Relaxed point defects in SrBi2O4 (C2/m)

Each is one defect in a periodic cell, named by the atoms that it adds and removes. Nearby atoms may have rearranged, and its site needn't be the most stable one. Unless it was free, the lattice is the bulk crystal's, which may come from another functional.

One O vacancy (Bi16O31Sr8, charge +2), loosely relaxed in r2SCAN+rVV10:
55
Lattice="0.4813 -8.6559 -5.9718 -0.4813 -8.6559 5.9718 -9.1273 -2.164 -6.1495" pbc="T T T"
Sr -4.008 -8.412 -7.552
Bi -6.846 -10.834 -7.38
Bi -7.087 -15.168 -7.291
O -4.782 -10.821 -7.259
Bi -7.11 -6.534 -7.329
O -5.143 -6.272 -6.927
O -8.116 -4.328 -6.773
O -6.95 -12.99 -6.61
O -6.926 -8.635 -6.625
O -1.241 -10.818 -5.404
O -7.55 -15.144 -5.159
O -3.582 -12.998 -5.15
O -7.197 -10.799 -5.225
O -7.522 -6.448 -5.203
O -7.527 -2.234 -5.153
O -3.6 -8.622 -5.147
Bi -1.603 -8.589 -4.831
Bi -7.727 -12.93 -4.586
Sr -4.651 -10.823 -4.568
Bi -7.734 -8.691 -4.612
Bi -7.902 -17.291 -4.526
Sr -4.759 -15.17 -4.488
Sr -4.768 -6.445 -4.48
Bi -7.994 -4.36 -4.471
O -6.11 -4.362 -3.591
O -6.094 -17.278 -3.539
O -5.987 -13.017 -3.51
O -6.036 -8.618 -3.478
O -3.145 -15.105 -2.588
O -3.095 -10.804 -2.588
O -3.123 -6.544 -2.595
Bi -1.315 -15.145 -1.669
Bi -1.26 -10.809 -1.656
Sr -4.321 -12.915 -1.614
Sr -4.375 -8.735 -1.581
Bi -1.323 -6.506 -1.635
Sr -4.47 -4.552 -1.594
Bi -1.037 -2.167 -1.404
Bi -7.643 -10.753 -1.332
O -1.636 -12.982 -1.051
O -1.724 -17.368 -1.039
O -1.661 -8.657 -1.035
O -5.576 -6.635 -0.961
O -1.716 -4.281 -1.033
O -5.659 -10.89 -0.944
O -7.842 -8.675 -0.628
O -1.908 -15.141 0.391
O -1.951 -6.503 0.412
O -1.683 -10.82 0.456
O -3.972 -12.849 0.993
O -3.992 -8.811 1.003
Bi -1.939 -12.972 1.112
Bi -1.966 -8.671 1.123
Bi -2.071 -4.394 1.146
Sr -5.422 -10.841 1.485

One O vacancy (Bi16O31Sr8), relaxed in r2SCAN+rVV10:
55
Lattice="0.4813 -8.6559 -5.9718 -0.4813 -8.6559 5.9718 -9.1273 -2.164 -6.1495" pbc="T T T"
Sr -3.829 -8.502 -7.716
Bi -6.859 -10.811 -7.355
Bi -7.117 -15.155 -7.231
Bi -7.118 -6.476 -7.245
O -5.094 -6.449 -6.997
O -7.272 -13 -6.593
O -7.297 -8.638 -6.604
O -7.356 -4.321 -6.562
O -1.26 -10.822 -5.568
O -3.574 -12.933 -5.252
O -3.583 -8.718 -5.277
O -7.454 -15.147 -5.076
O -7.332 -10.814 -5.119
O -7.447 -6.493 -5.089
O -7.488 -2.17 -5.101
Bi -1.578 -8.67 -4.914
Bi -7.872 -17.345 -4.454
Sr -4.789 -15.084 -4.523
Bi -7.796 -12.93 -4.52
Sr -4.752 -10.818 -4.468
Bi -7.792 -8.697 -4.522
Sr -4.756 -6.544 -4.547
Bi -7.861 -4.315 -4.451
O -5.966 -8.658 -3.552
O -6.055 -17.374 -3.487
O -5.975 -12.969 -3.541
O -6.025 -4.293 -3.506
O -3.094 -15.076 -2.64
O -3.081 -10.817 -2.627
O -3.071 -6.56 -2.648
O -3.338 -2.173 -2.409
Bi -1.269 -15.115 -1.673
Sr -4.296 -4.504 -1.729
Bi -1.389 -2.182 -1.704
Sr -4.361 -12.959 -1.604
Bi -1.265 -10.769 -1.623
Sr -4.395 -8.673 -1.588
Bi -1.249 -6.57 -1.65
Bi -7.607 -10.83 -1.277
O -1.658 -17.302 -1.101
O -1.655 -4.357 -1.08
O -1.623 -12.968 -1.034
O -5.59 -10.825 -0.994
O -1.791 -8.662 -1.017
O -5.575 -6.533 -1.002
O -7.841 -8.67 -0.591
O -1.866 -15.153 0.389
O -1.836 -6.494 0.428
O -1.839 -10.815 0.468
O -4.016 -12.986 0.886
O -4.066 -8.645 0.941
Bi -1.995 -13.002 1.106
Bi -2.045 -8.636 1.135
Bi -2.047 -4.323 1.07
Sr -5.266 -10.836 1.472

One O vacancy (Bi16O31Sr8, charge -2), loosely relaxed in r2SCAN+rVV10:
55
Lattice="0.4813 -8.6559 -5.9718 -0.4813 -8.6559 5.9718 -9.1273 -2.164 -6.1495" pbc="T T T"
Sr -3.913 -8.656 -7.617
Bi -7.107 -10.81 -7.257
Bi -7.192 -15.129 -7.226
Bi -7.206 -6.46 -7.204
O -5.085 -10.814 -6.966
O -5.157 -6.491 -7.014
O -7.371 -12.966 -6.643
O -7.358 -8.641 -6.607
O -7.412 -4.341 -6.456
O -1.262 -10.83 -5.48
O -3.514 -12.995 -5.175
O -3.533 -8.636 -5.163
O -7.441 -10.812 -5.106
O -7.527 -15.165 -5
O -7.532 -6.471 -4.967
Bi -1.518 -8.655 -4.859
Bi -7.834 -17.368 -4.45
Sr -4.775 -15.152 -4.544
Sr -4.757 -10.823 -4.51
Sr -4.79 -6.48 -4.534
Bi -7.824 -12.954 -4.407
Bi -7.821 -8.682 -4.42
Bi -7.87 -4.316 -4.321
O -5.902 -13.01 -3.652
O -5.928 -17.433 -3.638
O -5.921 -8.637 -3.627
O -5.924 -4.231 -3.609
O -3.118 -15.132 -2.604
O -3.157 -10.849 -2.573
O -3.14 -6.468 -2.606
O -3.088 -2.18 -2.628
Bi -1.271 -15.16 -1.663
Sr -4.434 -12.978 -1.655
Bi -1.29 -10.838 -1.695
Bi -1.282 -6.49 -1.707
Sr -4.446 -8.67 -1.645
Sr -4.381 -4.32 -1.648
Bi -1.258 -2.155 -1.65
Bi -7.778 -10.841 -1.206
O -1.72 -17.313 -1.052
O -1.622 -12.997 -1.06
O -1.659 -8.66 -1.106
O -1.612 -4.331 -1.068
O -5.683 -10.839 -1.036
O -5.625 -6.47 -1.044
O -7.808 -8.619 -0.572
O -1.802 -10.819 0.411
O -1.736 -6.505 0.406
O -1.712 -15.146 0.478
O -3.997 -13.009 0.791
O -3.977 -8.637 0.798
Bi -1.985 -12.983 1.105
Bi -1.962 -8.656 1.065
Bi -1.983 -4.349 1.106
Sr -5.167 -10.828 1.387

One O vacancy (Bi16O31Sr8, charge -1, atomic moments summing to 0.6 μB), loosely relaxed in r2SCAN+rVV10:
55
Lattice="0.4813 -8.6559 -5.9718 -0.4813 -8.6559 5.9718 -9.1273 -2.164 -6.1495" pbc="T T T"
Sr -3.913 -8.662 -7.619
Bi -7.174 -15.108 -7.231
Bi -7.12 -10.816 -7.233
Bi -7.186 -6.494 -7.205
O -5.102 -10.819 -6.968
O -5.154 -6.508 -6.997
O -7.381 -12.964 -6.566
O -7.362 -8.657 -6.553
O -7.39 -4.361 -6.515
O -1.267 -10.821 -5.525
O -3.51 -12.987 -5.177
O -3.531 -8.641 -5.166
O -7.45 -10.818 -5.078
O -7.521 -15.161 -5.034
O -7.529 -6.48 -5.015
Bi -1.519 -8.654 -4.877
Bi -7.825 -17.376 -4.507
Sr -4.758 -15.146 -4.538
Sr -4.75 -10.822 -4.512
Sr -4.772 -6.487 -4.527
Bi -7.816 -12.961 -4.406
Bi -7.815 -8.683 -4.413
Bi -7.866 -4.306 -4.39
O -5.954 -17.423 -3.634
O -5.917 -13.015 -3.632
O -5.928 -8.632 -3.613
O -5.951 -4.244 -3.609
O -3.136 -15.131 -2.59
O -3.16 -10.835 -2.57
O -3.135 -6.479 -2.597
O -3.1 -2.18 -2.613
Bi -1.286 -15.157 -1.679
Bi -1.302 -10.828 -1.684
Bi -1.285 -6.493 -1.692
Bi -1.267 -2.155 -1.664
Sr -4.43 -12.981 -1.643
Sr -4.439 -8.662 -1.636
Sr -4.375 -4.318 -1.649
Bi -7.744 -10.829 -1.195
O -1.706 -17.313 -1.068
O -1.62 -12.994 -1.059
O -1.645 -8.656 -1.077
O -1.608 -4.328 -1.062
O -5.672 -10.835 -1.007
O -5.622 -6.453 -1.031
O -7.796 -8.6 -0.619
O -1.718 -15.151 0.44
O -1.823 -10.822 0.414
O -1.755 -6.496 0.413
O -3.993 -13.016 0.8
O -3.989 -8.635 0.809
Bi -1.984 -12.99 1.094
Bi -1.98 -8.653 1.077
Bi -1.984 -4.337 1.097
Sr -5.152 -10.831 1.408

One O vacancy (Bi16O31Sr8, charge +1, atomic moments summing to 0.7 μB), loosely relaxed in r2SCAN+rVV10:
55
Lattice="0.4813 -8.6559 -5.9718 -0.4813 -8.6559 5.9718 -9.1273 -2.164 -6.1495" pbc="T T T"
Sr -3.813 -8.453 -7.739
Bi -7.089 -15.153 -7.266
Bi -6.884 -10.829 -7.293
Bi -7.111 -6.478 -7.264
O -5.1 -6.468 -6.985
O -7.269 -12.964 -6.613
O -7.279 -8.683 -6.624
O -7.282 -4.333 -6.562
O -1.244 -10.816 -5.582
O -3.586 -12.886 -5.297
O -3.599 -8.743 -5.287
O -7.424 -15.116 -5.104
O -7.229 -10.822 -5.132
O -7.459 -6.525 -5.108
O -7.568 -2.162 -5.104
Bi -1.59 -8.663 -4.92
Sr -4.737 -15.057 -4.55
Bi -7.857 -17.297 -4.494
Bi -7.775 -12.952 -4.513
Bi -7.786 -8.695 -4.525
Sr -4.757 -6.575 -4.546
Bi -7.873 -4.338 -4.494
Sr -4.714 -10.823 -4.402
O -6.069 -17.39 -3.48
O -5.964 -12.994 -3.535
O -5.985 -8.642 -3.531
O -6.083 -4.26 -3.465
O -3.072 -6.603 -2.669
O -3.094 -15.043 -2.642
O -3.116 -10.821 -2.575
O -3.426 -2.164 -2.344
Sr -4.269 -4.537 -1.781
Bi -1.277 -15.103 -1.666
Bi -1.272 -6.557 -1.657
Bi -1.446 -2.16 -1.723
Sr -4.395 -12.968 -1.552
Bi -1.297 -10.815 -1.603
Sr -4.396 -8.68 -1.558
Bi -7.623 -10.824 -1.273
O -1.688 -17.286 -1.11
O -1.664 -4.352 -1.111
O -1.672 -12.975 -1.01
O -5.611 -10.821 -0.983
O -1.701 -8.673 -1.011
O -5.558 -6.518 -1.023
O -7.766 -8.65 -0.595
O -1.882 -15.155 0.396
O -1.924 -6.488 0.393
O -1.861 -10.82 0.486
O -4.04 -12.997 0.954
O -4.05 -8.654 0.952
Bi -2.06 -4.317 1.04
Bi -2.014 -13.011 1.133
Bi -2.029 -8.631 1.131
Sr -5.282 -10.826 1.482

One O vacancy (Bi16O31Sr8, charge +2), relaxed in HSE06:
55
Lattice="0.4813 -8.6559 -5.9718 -0.4813 -8.6559 5.9718 -9.1273 -2.164 -6.1495" pbc="T T T"
Sr -4.037 -8.417 -7.547
Bi -6.867 -10.843 -7.337
Bi -7.137 -6.555 -7.284
Bi -7.121 -15.163 -7.236
O -4.818 -10.829 -7.243
O -5.18 -6.286 -6.914
O -8.09 -4.331 -6.756
O -6.998 -12.988 -6.593
O -6.967 -8.645 -6.609
O -1.229 -10.816 -5.419
O -3.542 -12.997 -5.174
O -7.189 -10.801 -5.202
O -3.565 -8.621 -5.172
O -7.537 -6.452 -5.181
O -7.557 -15.144 -5.122
O -7.536 -2.237 -5.128
Bi -1.578 -8.582 -4.877
Bi -7.699 -12.929 -4.557
Sr -4.621 -10.824 -4.569
Bi -7.707 -8.699 -4.583
Bi -7.88 -17.285 -4.489
Sr -4.722 -15.17 -4.488
Sr -4.744 -6.442 -4.487
Bi -7.972 -4.363 -4.462
O -6.06 -17.283 -3.571
O -6.093 -4.363 -3.628
O -5.945 -13.021 -3.548
O -5.993 -8.612 -3.513
O -3.163 -6.531 -2.564
O -3.181 -15.116 -2.544
O -3.142 -10.805 -2.548
Bi -1.343 -15.141 -1.682
Bi -1.292 -10.811 -1.692
Bi -1.35 -6.507 -1.666
Sr -4.362 -12.92 -1.604
Sr -4.399 -8.723 -1.579
Sr -4.504 -4.559 -1.585
Bi -1 -2.164 -1.399
Bi -7.672 -10.733 -1.282
O -1.697 -17.365 -1.051
O -1.643 -12.978 -1.078
O -1.655 -8.657 -1.068
O -1.689 -4.277 -1.054
O -5.697 -10.88 -0.932
O -5.617 -6.629 -0.941
O -7.877 -8.67 -0.593
O -1.874 -15.134 0.376
O -1.652 -10.817 0.414
O -1.916 -6.505 0.383
O -3.947 -12.841 0.975
O -3.959 -8.818 0.978
Bi -1.929 -12.959 1.066
Bi -1.946 -8.681 1.072
Bi -2.041 -4.398 1.093
Sr -5.406 -10.844 1.469

One O vacancy (Bi16O31Sr8, charge +1, atomic moments summing to 0.7 μB), relaxed in HSE06:
55
Lattice="0.4813 -8.6559 -5.9718 -0.4813 -8.6559 5.9718 -9.1273 -2.164 -6.1495" pbc="T T T"
Sr -4.014 -8.439 -7.58
Bi -6.913 -10.827 -7.31
Bi -7.147 -15.172 -7.21
O -4.869 -10.822 -7.203
Bi -7.151 -6.464 -7.212
O -5.157 -6.399 -6.909
O -7.105 -12.987 -6.589
O -7.134 -8.663 -6.604
O -7.324 -4.327 -6.509
O -1.224 -10.816 -5.585
O -3.517 -12.989 -5.186
O -7.195 -10.822 -5.172
O -3.513 -8.649 -5.197
O -7.543 -15.123 -5.093
O -7.577 -6.526 -5.103
Bi -1.518 -8.618 -4.954
O -7.569 -2.162 -5.036
Sr -4.632 -10.818 -4.575
Bi -7.882 -17.275 -4.458
Sr -4.737 -15.145 -4.481
Bi -7.721 -12.929 -4.529
Bi -7.722 -8.716 -4.539
Sr -4.729 -6.491 -4.491
Bi -7.874 -4.369 -4.458
O -6.034 -17.286 -3.588
O -5.939 -13.015 -3.556
O -5.94 -8.616 -3.572
O -6.036 -4.371 -3.557
O -3.19 -15.08 -2.553
O -3.18 -6.553 -2.56
O -3.17 -10.818 -2.539
Bi -1.344 -15.112 -1.709
Bi -1.317 -10.814 -1.695
Bi -1.348 -6.52 -1.696
Bi -1.384 -2.167 -1.687
Sr -4.437 -12.922 -1.573
Sr -4.423 -8.717 -1.577
Sr -4.503 -4.554 -1.593
Bi -7.692 -10.829 -1.199
O -1.72 -17.309 -1.133
O -1.66 -12.965 -1.074
O -1.674 -8.663 -1.071
O -1.742 -4.328 -1.128
O -5.694 -10.794 -0.91
O -5.636 -6.617 -0.931
O -7.946 -8.662 -0.574
O -1.841 -15.133 0.366
O -1.67 -10.814 0.418
O -1.846 -6.497 0.377
O -3.962 -12.862 0.956
O -3.956 -8.778 0.98
Bi -2.003 -4.36 1.027
Bi -1.947 -12.964 1.06
Bi -1.946 -8.669 1.065
Sr -5.39 -10.825 1.485

One O vacancy (Bi16O31Sr8), relaxed in HSE06:
55
Lattice="0.4813 -8.6559 -5.9718 -0.4813 -8.6559 5.9718 -9.1273 -2.164 -6.1495" pbc="T T T"
Sr -3.945 -8.518 -7.598
Bi -6.974 -10.828 -7.287
Bi -7.141 -15.161 -7.207
Bi -7.136 -6.445 -7.204
O -4.946 -10.819 -7.126
O -5.134 -6.492 -6.934
O -7.205 -12.984 -6.592
O -7.254 -8.662 -6.606
O -7.02 -4.33 -6.423
O -1.302 -10.817 -5.65
O -3.512 -12.99 -5.168
O -3.497 -8.654 -5.189
O -7.527 -15.131 -5.085
O -7.263 -10.82 -5.147
O -7.555 -6.52 -5.09
Bi -1.49 -8.675 -4.986
O -7.56 -2.166 -5.038
Sr -4.653 -10.818 -4.564
Bi -7.867 -17.286 -4.465
Sr -4.737 -15.132 -4.475
Bi -7.781 -12.94 -4.512
Bi -7.76 -8.704 -4.525
Sr -4.713 -6.509 -4.505
Bi -7.818 -4.363 -4.455
O -6.016 -17.313 -3.594
O -5.949 -8.618 -3.597
O -5.984 -13.006 -3.546
O -6.025 -4.353 -3.486
O -3.18 -6.543 -2.551
O -3.188 -15.087 -2.547
O -3.191 -10.82 -2.534
Bi -1.423 -2.166 -1.837
Bi -1.34 -15.109 -1.695
Bi -1.34 -10.818 -1.689
Bi -1.335 -6.515 -1.691
Sr -4.475 -12.944 -1.571
Sr -4.423 -8.687 -1.596
Sr -4.434 -4.491 -1.595
Bi -7.669 -10.863 -1.195
O -1.702 -17.266 -1.142
O -1.689 -12.956 -1.057
O -1.682 -8.67 -1.062
O -1.729 -4.369 -1.133
O -5.668 -10.753 -0.923
O -5.63 -6.567 -0.933
O -7.924 -8.667 -0.58
O -1.8 -15.124 0.394
O -1.71 -10.812 0.421
O -1.789 -6.501 0.396
O -4 -12.912 0.909
O -3.982 -8.717 0.919
Bi -1.982 -4.304 0.998
Bi -1.986 -12.965 1.077
Bi -1.975 -8.662 1.077
Sr -5.332 -10.819 1.473

One O vacancy (Bi16O31Sr8, charge -2), loosely relaxed in HSE06:
55
Lattice="0.4813 -8.6559 -5.9718 -0.4813 -8.6559 5.9718 -9.1273 -2.164 -6.1495" pbc="T T T"
Sr -3.892 -8.514 -7.584
Bi -6.987 -10.819 -7.278
Bi -7.151 -15.144 -7.191
Bi -7.164 -6.445 -7.187
O -4.942 -10.815 -7.127
O -5.15 -6.5 -6.911
O -7.264 -12.97 -6.597
O -7.331 -8.658 -6.586
O -7.117 -4.333 -6.404
O -1.173 -10.826 -5.69
O -3.479 -12.981 -5.153
O -3.47 -8.666 -5.176
O -7.532 -15.117 -5.067
O -7.245 -10.81 -5.133
O -7.564 -6.525 -5.064
Bi -1.426 -8.704 -5.01
O -7.579 -2.16 -5.006
Sr -4.651 -10.816 -4.563
Sr -4.737 -15.118 -4.46
Bi -7.819 -12.928 -4.481
Bi -7.793 -8.707 -4.489
Sr -4.707 -6.514 -4.492
Bi -7.904 -17.275 -4.431
Bi -7.855 -4.366 -4.406
O -6.035 -17.305 -3.556
O -5.953 -8.611 -3.585
O -5.992 -13.014 -3.527
O -6.028 -4.364 -3.46
O -3.231 -15.077 -2.518
O -3.294 -10.82 -2.504
O -3.223 -6.544 -2.531
Bi -1.447 -2.17 -2.009
Bi -1.349 -10.819 -1.834
Bi -1.332 -15.08 -1.723
Bi -1.326 -6.552 -1.73
Sr -4.447 -12.94 -1.555
Sr -4.41 -8.691 -1.569
Sr -4.371 -4.482 -1.587
O -1.697 -17.243 -1.186
Bi -7.705 -10.862 -1.167
O -1.717 -4.401 -1.185
O -1.74 -12.941 -1.098
O -1.749 -8.694 -1.107
O -5.696 -10.76 -0.888
O -5.628 -6.542 -0.91
O -7.95 -8.658 -0.553
O -1.583 -10.817 0.335
O -1.699 -15.11 0.403
O -1.674 -6.529 0.397
O -4.015 -12.901 0.915
O -3.997 -8.727 0.939
Bi -1.911 -4.295 0.969
Bi -1.967 -12.915 1.084
Bi -1.953 -8.722 1.076
Sr -5.342 -10.817 1.507

One O vacancy (Bi16O31Sr8, charge -1, atomic moments summing to 0.6 μB), loosely relaxed in HSE06:
55
Lattice="0.4813 -8.6559 -5.9718 -0.4813 -8.6559 5.9718 -9.1273 -2.164 -6.1495" pbc="T T T"
Sr -3.917 -8.516 -7.594
Bi -6.978 -10.826 -7.281
Bi -7.143 -15.152 -7.198
Bi -7.148 -6.448 -7.192
O -4.946 -10.817 -7.126
O -5.144 -6.498 -6.918
O -7.23 -12.977 -6.596
O -7.291 -8.663 -6.596
O -7.064 -4.333 -6.411
O -1.226 -10.821 -5.673
O -3.491 -12.982 -5.164
O -3.477 -8.665 -5.186
O -7.529 -15.125 -5.076
O -7.253 -10.816 -5.14
O -7.562 -6.523 -5.075
Bi -1.45 -8.691 -5.003
O -7.57 -2.164 -5.016
Sr -4.643 -10.817 -4.564
Bi -7.882 -17.279 -4.453
Sr -4.727 -15.122 -4.465
Bi -7.8 -12.936 -4.501
Bi -7.775 -8.706 -4.51
Sr -4.699 -6.515 -4.497
Bi -7.834 -4.368 -4.429
O -6.025 -17.308 -3.579
O -5.952 -8.614 -3.594
O -5.992 -13.013 -3.536
O -6.026 -4.36 -3.473
O -3.213 -15.081 -2.529
O -3.26 -10.821 -2.51
O -3.207 -6.546 -2.537
Bi -1.434 -2.166 -1.935
Bi -1.356 -10.819 -1.769
Bi -1.34 -15.094 -1.709
Bi -1.336 -6.533 -1.711
Sr -4.466 -12.94 -1.563
Sr -4.419 -8.691 -1.583
Sr -4.402 -4.486 -1.593
O -1.692 -17.253 -1.169
Bi -7.693 -10.863 -1.175
O -1.721 -4.385 -1.166
O -1.716 -12.947 -1.083
O -1.714 -8.683 -1.091
O -5.69 -10.755 -0.901
O -5.63 -6.556 -0.918
O -7.939 -8.662 -0.569
O -1.753 -15.116 0.397
O -1.647 -10.815 0.376
O -1.738 -6.514 0.396
O -4.005 -12.907 0.912
O -3.986 -8.723 0.928
Bi -1.941 -4.297 0.977
Bi -1.975 -12.938 1.078
Bi -1.962 -8.695 1.075
Sr -5.328 -10.818 1.492

F in place of one O atom (Bi16FO31Sr8, charge +1), loosely relaxed in r2SCAN+rVV10:
56
Lattice="0.4813 -8.6559 -5.9718 -0.4813 -8.6559 5.9718 -9.1273 -2.164 -6.1495" pbc="T T T"
Sr -3.925 -8.585 -7.597
Bi -7.096 -15.148 -7.267
Bi -7.043 -10.829 -7.286
Bi -7.12 -6.523 -7.285
O -5.024 -10.823 -7.044
O -5.121 -6.408 -6.965
O -7.844 -4.326 -6.695
O -7.213 -12.985 -6.588
O -7.211 -8.649 -6.595
O -1.242 -10.822 -5.465
O -3.549 -12.982 -5.159
O -3.561 -8.653 -5.157
O -7.488 -15.155 -5.118
O -7.41 -10.81 -5.132
O -7.478 -6.461 -5.14
O -7.477 -2.197 -5.127
Bi -1.563 -8.621 -4.837
Bi -7.842 -17.311 -4.5
Sr -4.747 -15.156 -4.519
Bi -7.795 -12.974 -4.514
Sr -4.739 -10.825 -4.532
Bi -7.805 -8.659 -4.521
Sr -4.755 -6.472 -4.505
Bi -7.907 -4.335 -4.478
O -6.032 -4.333 -3.606
O -6.022 -17.308 -3.546
O -5.989 -12.998 -3.545
O -6.01 -8.645 -3.531
O -3.119 -15.158 -2.598
O -3.113 -10.816 -2.6
O -3.113 -6.498 -2.599
F -3.1 -2.164 -2.597
Bi -1.288 -15.161 -1.67
Bi -1.28 -10.817 -1.669
Bi -1.292 -6.495 -1.66
Sr -4.335 -12.972 -1.643
Sr -4.383 -8.684 -1.623
Sr -4.4 -4.389 -1.638
Bi -1.064 -2.167 -1.49
Bi -7.623 -10.785 -1.309
O -1.619 -12.996 -1.062
O -1.643 -8.653 -1.055
O -1.655 -17.36 -1.032
O -5.624 -10.888 -0.987
O -5.57 -6.516 -1.01
O -1.647 -4.29 -1.033
O -7.788 -8.666 -0.613
O -1.842 -15.156 0.404
O -1.773 -10.823 0.426
O -1.857 -6.492 0.411
O -3.996 -12.945 0.865
O -4.015 -8.708 0.863
Bi -1.981 -12.986 1.089
Bi -1.999 -8.664 1.095
Bi -2.033 -4.366 1.132
Sr -5.291 -10.834 1.455

F in place of one O atom (Bi16FO31Sr8, charge -1), loosely relaxed in r2SCAN+rVV10:
56
Lattice="0.4813 -8.6559 -5.9718 -0.4813 -8.6559 5.9718 -9.1273 -2.164 -6.1495" pbc="T T T"
Sr -3.873 -8.745 -7.61
Bi -7.105 -15.146 -7.283
Bi -7.132 -10.82 -7.26
Bi -7.041 -6.404 -7.226
O -5.035 -6.63 -7.034
O -5.148 -10.802 -6.885
O -7.351 -12.988 -6.575
O -7.417 -8.635 -6.624
O -6.518 -4.317 -6.35
O -1.803 -10.821 -5.673
O -7.511 -15.156 -5.124
O -3.621 -13.048 -5.094
O -7.531 -10.818 -5.101
O -3.583 -8.593 -5.112
O -7.429 -6.5 -5.095
O -7.496 -2.156 -5.128
Bi -1.579 -8.715 -4.888
Bi -7.816 -4.34 -4.58
Bi -7.871 -17.314 -4.533
Sr -4.771 -15.194 -4.471
Bi -7.88 -12.995 -4.506
Sr -4.746 -10.808 -4.47
Bi -7.854 -8.642 -4.515
Sr -4.753 -6.442 -4.542
O -6.042 -17.352 -3.586
O -6.017 -8.62 -3.596
O -6.075 -13.009 -3.514
O -6.122 -4.324 -3.375
F -3.531 -2.211 -2.702
O -3.109 -15.195 -2.603
O -3.107 -10.838 -2.605
O -3.142 -6.429 -2.592
Bi -1.283 -10.827 -1.669
Sr -4.36 -8.604 -1.664
Bi -1.299 -15.155 -1.634
Sr -4.46 -12.996 -1.592
Bi -1.314 -6.47 -1.639
Sr -4.399 -4.291 -1.599
Bi -0.919 -2.181 -1.46
Bi -7.571 -10.921 -1.289
O -5.557 -10.695 -1.153
O -1.666 -8.659 -1.06
O -1.593 -17.322 -1.03
O -1.667 -12.981 -1.045
O -5.591 -6.507 -0.964
O -1.641 -4.325 -1.024
O -7.867 -8.676 -0.665
O -1.866 -15.157 0.445
O -1.775 -10.819 0.416
O -1.878 -6.482 0.438
O -4.03 -12.939 0.849
O -4.04 -8.713 0.834
Bi -2.017 -12.966 1.121
Bi -2.029 -8.67 1.114
Bi -2.094 -4.275 1.097
Sr -5.364 -10.856 1.331

F in place of one O atom (Bi16FO31Sr8, atomic moments summing to 0.7 μB), loosely relaxed in r2SCAN+rVV10:
56
Lattice="0.4813 -8.6559 -5.9718 -0.4813 -8.6559 5.9718 -9.1273 -2.164 -6.1495" pbc="T T T"
Sr -3.906 -8.678 -7.603
Bi -7.112 -15.156 -7.269
Bi -7.104 -10.825 -7.27
Bi -7.063 -6.45 -7.246
O -5.059 -6.579 -7.004
O -5.105 -10.814 -6.947
O -7.308 -12.99 -6.579
O -7.35 -8.645 -6.614
O -6.766 -4.323 -6.446
O -1.637 -10.826 -5.586
O -7.503 -15.155 -5.115
O -3.612 -13.035 -5.115
O -7.492 -10.82 -5.115
O -3.593 -8.617 -5.123
O -7.469 -6.498 -5.111
O -7.499 -2.158 -5.124
Bi -1.59 -8.673 -4.869
Bi -7.802 -4.334 -4.552
Bi -7.872 -17.313 -4.515
Sr -4.779 -15.182 -4.486
Bi -7.86 -12.985 -4.507
Sr -4.754 -10.817 -4.496
Bi -7.85 -8.656 -4.516
Sr -4.762 -6.469 -4.52
O -6.045 -17.341 -3.565
O -6.03 -8.639 -3.563
O -6.055 -12.992 -3.525
O -6.081 -4.316 -3.434
O -3.127 -15.159 -2.608
O -3.119 -10.832 -2.607
O -3.13 -6.463 -2.606
F -3.338 -2.19 -2.628
Bi -1.312 -15.157 -1.655
Bi -1.296 -10.829 -1.669
Bi -1.306 -6.475 -1.657
Sr -4.449 -12.984 -1.602
Sr -4.364 -8.629 -1.649
Sr -4.413 -4.351 -1.601
Bi -1.07 -2.176 -1.5
Bi -7.565 -10.86 -1.293
O -1.674 -17.343 -1.052
O -1.669 -12.992 -1.053
O -5.56 -10.723 -1.06
O -1.656 -8.653 -1.064
O -5.591 -6.514 -0.983
O -1.685 -4.308 -1.043
O -7.846 -8.671 -0.639
O -1.869 -15.161 0.423
O -1.799 -10.822 0.419
O -1.866 -6.483 0.418
O -4.041 -12.945 0.858
O -4.028 -8.698 0.855
Bi -2.025 -12.981 1.103
Bi -2.014 -8.661 1.097
Bi -2.09 -4.323 1.116
Sr -5.324 -10.825 1.402

F in place of one O atom (Bi16FO31Sr8, charge +1), loosely relaxed in HSE06:
56
Lattice="0.4813 -8.6559 -5.9718 -0.4813 -8.6559 5.9718 -9.1273 -2.164 -6.1495" pbc="T T T"
Sr -3.958 -8.578 -7.594
Bi -7.13 -15.151 -7.211
Bi -7.067 -10.833 -7.227
Bi -7.153 -6.529 -7.231
O -5.06 -10.827 -7.017
O -5.165 -6.407 -6.94
O -7.86 -4.33 -6.673
O -7.255 -12.989 -6.551
O -7.25 -8.656 -6.559
O -1.217 -10.817 -5.491
O -3.511 -12.981 -5.189
O -3.521 -8.649 -5.183
O -7.498 -15.159 -5.084
O -7.416 -10.815 -5.097
O -7.49 -6.468 -5.108
O -7.487 -2.198 -5.094
Bi -1.535 -8.616 -4.893
Bi -7.817 -17.313 -4.467
Sr -4.716 -15.157 -4.515
Bi -7.782 -12.978 -4.477
Sr -4.707 -10.824 -4.527
Bi -7.784 -8.663 -4.485
Sr -4.729 -6.47 -4.507
Bi -7.895 -4.338 -4.469
O -6.012 -4.333 -3.652
O -5.986 -17.313 -3.579
O -5.958 -12.999 -3.585
O -5.976 -8.647 -3.567
O -3.15 -15.157 -2.563
O -3.145 -10.815 -2.562
O -3.147 -6.495 -2.57
F -3.117 -2.164 -2.55
Bi -1.311 -15.158 -1.698
Bi -1.301 -10.814 -1.701
Bi -1.32 -6.492 -1.694
Sr -4.373 -12.973 -1.645
Sr -4.41 -8.682 -1.628
Sr -4.44 -4.398 -1.641
Bi -1.051 -2.164 -1.497
Bi -7.65 -10.787 -1.252
O -1.638 -17.357 -1.062
O -1.618 -12.992 -1.097
O -1.632 -8.648 -1.09
O -1.635 -4.284 -1.066
O -5.662 -10.889 -0.966
O -5.614 -6.52 -0.983
O -7.825 -8.669 -0.578
O -1.802 -15.153 0.374
O -1.735 -10.819 0.391
O -1.817 -6.486 0.378
O -3.955 -12.942 0.839
O -3.975 -8.709 0.836
Bi -1.952 -12.981 1.036
Bi -1.972 -8.661 1.038
Bi -2.007 -4.364 1.073
Sr -5.262 -10.837 1.45
